Relaxed structures from a DFT study of interstitial H in amorphous In-Zn oxide (In:Zn = 1:5)

They can include metastable forms and reference structures, such as a clean host or a free molecule. Learned potentials proposed many of the starting structures, and made any amorphous part.

A periodic cell (In12O78Zn60), relaxed in r2SCAN:
150
Lattice="12.2209 0 0 0 12.2209 0 0 0 12.2209" pbc="T T T"
O 3.053 0.509 0.031
O 5.229 6.883 0.012
Zn 7.711 1.189 0.151
Zn 3.541 5.904 0.331
Zn 10.331 6.069 0.307
In 4.927 11.704 0.275
O 5.432 1.773 0.36
O 0.082 5.717 0.516
O 2.804 4.061 0.626
Zn 6.577 5.548 0.592
O 0.504 10.06 0.563
O 12.018 0.532 0.736
Zn 10.387 1.807 0.748
Zn 3.469 2.24 0.707
In 10.763 11.043 0.878
Zn 1.594 11.742 0.865
Zn 0.287 3.747 1.011
O 10.37 7.957 0.976
O 7.104 9.203 1.142
O 9.234 0.156 1.157
O 8.45 5.861 1.201
Zn 1.389 8.582 1.303
In 4.911 8.58 1.289
O 2.977 7.542 1.443
Zn 8.397 7.829 1.548
O 7.857 2.476 1.766
O 5.407 4.742 1.937
O 10.728 3.237 2.006
O 5.006 10.686 2.155
In 5.878 2.768 2.27
Zn 2.941 4.297 2.628
Zn 9.242 4.614 2.554
Zn 0.197 5.872 2.553
O 3.728 2.455 2.669
Zn 8.606 0.98 2.797
O 2.025 11.735 2.751
O 0.995 4.131 2.905
O 0.63 7.758 2.921
Zn 6.753 10.153 2.872
O 10.903 10.447 2.928
O 5.76 7.588 3.049
In 10.805 8.167 3.325
O 10.634 5.989 3.396
O 8.735 8.682 3.375
Zn 5.179 5.84 3.534
Zn 2.562 7.497 3.481
Zn 3.589 10.81 3.458
O 7.568 11.755 3.548
Zn 0.246 11.441 3.551
Zn 11.213 2.436 3.808
In 2.557 1.327 3.946
O 3.173 5.753 3.896
Zn 9.184 10.645 3.881
O 0.459 1.162 4.188
O 6.178 2.174 4.281
Zn 7.194 7.903 4.344
O 3.037 9.158 4.285
O 9.55 1.49 4.405
O 8.448 4.562 4.406
Zn 6.112 0.229 4.698
O 4.072 0.05 4.762
Zn 8.006 2.736 4.758
Zn 1.103 4.147 4.919
O 6.389 9.661 4.874
Zn 10.29 5.133 5.139
O 5.355 4.902 5.243
Zn 4.731 3.075 5.343
O 2.659 2.947 5.385
O 11.482 3.583 5.409
Zn 4.662 9.051 5.446
O 0.437 10.838 5.406
O 10.848 8.278 5.464
Zn 7.18 5.235 5.84
O 9.351 10.908 5.8
Zn 3.43 5.694 5.899
Zn 1.95 9.799 5.868
Zn 0.643 0.489 6.031
O 1.143 5.745 6.05
O 7.565 7.172 6.104
Zn 11.104 10.046 6.335
Zn 0.044 7.263 6.37
O 4.237 7.386 6.446
In 9.331 0.659 6.478
O 6.413 12.059 6.598
O 8.148 2.321 6.686
In 7.439 10.255 6.667
Zn 9.422 7.637 6.829
O 3.647 10.169 6.816
O 9.797 5.528 6.985
In 4.263 12.138 7.007
O 11.305 0.886 7.089
O 4.701 2.064 7.064
Zn 11.535 2.821 7.21
O 1.419 8.43 7.207
Zn 5.965 7.234 7.313
O 2.092 0.596 7.412
Zn 8.866 3.917 7.579
In 2.778 2.658 7.707
O 6.998 4.494 7.714
O 3.123 4.792 7.672
Zn 6.448 2.542 7.758
Zn 3.257 8.407 7.802
Zn 1.12 5.127 7.89
O 6.166 9.117 7.854
O 11.075 7.61 8.05
O 8.906 9.39 8.025
O 11.717 10.414 8.181
O 0.858 3.187 8.331
Zn 0.497 12.073 8.588
O 8.614 0.044 8.674
O 10.246 3.188 8.742
Zn 0.279 8.707 8.774
In 10.268 6.028 9.091
O 5.435 6.566 9.11
Zn 3.788 5.695 9.162
Zn 7.667 8.432 9.18
Zn 5.127 10.051 9.224
O 4.801 11.946 9.208
In 9.992 10.792 9.299
Zn 6.768 0.203 9.532
Zn 6.936 5.371 9.463
O 0.096 5.526 9.477
O 8.353 6.698 9.499
Zn 9.618 1.528 9.612
O 6.807 2.106 9.586
O 3.601 8.794 9.628
O 11.178 0.333 9.908
O 3.568 2.537 9.989
Zn 11.656 3.714 10.067
Zn 3.245 0.566 10.161
O 1.648 11.672 10.208
O 6.527 9.245 10.499
Zn 5.111 7.85 10.586
O 2.707 5.648 10.721
O 0.681 8.354 10.655
Zn 5.494 2.773 10.787
Zn 2.342 9.82 10.781
Zn 2.28 3.7 10.91
O 10.104 4.934 10.971
Zn 0.907 6.393 11.036
Zn 0.347 0.879 11.109
O 6.679 4.406 11.174
Zn 8.521 3.892 11.252
O 9.812 10.076 11.324
O 9.198 2.123 11.43
O 0.544 2.864 11.426
O 6.838 11.861 11.536
Zn 11.352 8.749 11.727
Zn 7.74 10.104 11.762
O 3.86 9.921 12.077
